Relaxed point defects in TiAs2O7 (C2)

Each is one defect in a periodic cell, named by the atoms that it adds and removes. Nearby atoms may have rearranged, and its site needn't be the most stable one. Unless it was free, the lattice is the bulk crystal's, which may come from another functional.

One O vacancy (As16O55Ti8), relaxed in HSE06:
79
Lattice="4.6966 0 9.2074 11.5361 8.065 9.1936 -2.1429 8.065 9.2211" pbc="T T T"
O 0.721 2.961 3.792
O 3.999 2.965 5.342
O 6.308 4.163 5.87
As 3.318 4.039 6.422
O 1.834 3.251 6.886
O 4.188 4.158 7.848
O 4.105 1.453 7.949
O 0.645 5.474 7.97
O 7.516 5.471 7.968
O 10.014 6.975 8.319
O 6.5 2.957 8.395
O 3.052 6.988 8.403
Ti 8.377 6.792 9.044
Ti 4.715 2.852 9.161
Ti 1.275 6.842 9.184
O 2.928 2.96 9.937
O -0.522 7.003 9.919
O 8.734 5.46 10.349
O 5.33 1.485 10.382
O 1.876 5.474 10.403
O 8.581 8.107 10.437
O 5.243 4.187 10.463
O 1.773 8.171 10.508
As 5.723 7.861 10.864
As -1.181 8.049 11.029
O 7.584 3.228 11.448
O 10.972 7.294 11.359
O 4.14 7.271 11.512
As 6.091 3.995 11.89
As 2.673 8.025 11.911
As 9.486 8.03 11.862
O 6.487 8.146 12.419
O 3.114 4.148 12.465
O 6.465 5.496 12.487
O -0.377 8.164 12.479
O 9.845 9.523 12.494
O 2.967 9.527 12.581
O 1.951 7.013 13.034
O 8.857 6.994 12.987
O 5.408 11.008 13.013
Ti 7.017 6.921 13.679
Ti 3.614 10.871 13.767
Ti 10.469 10.871 13.77
O 5.262 6.964 14.526
O 8.697 11.021 14.522
O 12.108 6.943 14.569
O 7.658 5.507 14.975
O 4.264 9.526 14.994
O 11.088 9.474 14.985
O 7.553 8.21 15.059
O 14.361 8.213 15.075
O 11.005 12.178 15.086
As 4.642 8.035 15.621
As 11.41 7.987 15.65
As 8.05 12.058 15.658
O 3.116 7.285 16.011
O 9.904 7.244 16.072
O 6.533 11.304 16.074
As 1.657 8.082 16.425
As 8.397 8.024 16.478
As 5.03 12.049 16.496
As 11.856 12.042 16.517
O 12.215 8.089 17.133
O 5.461 8.183 17.059
O 8.787 9.503 17.124
O 8.902 12.213 17.065
O 11.209 10.976 17.616
Ti 9.436 10.787 18.423
O 7.608 10.996 19.127
O 9.961 9.484 19.596
O 9.927 12.21 19.687
As 6.951 12.03 20.239
As 13.783 12.054 20.246
O 12.288 11.287 20.683
As 10.776 12.034 21.104
O 7.8 12.223 21.656
O 11.134 13.526 21.758
Ti 11.735 14.871 22.954
O 12.364 13.541 24.199
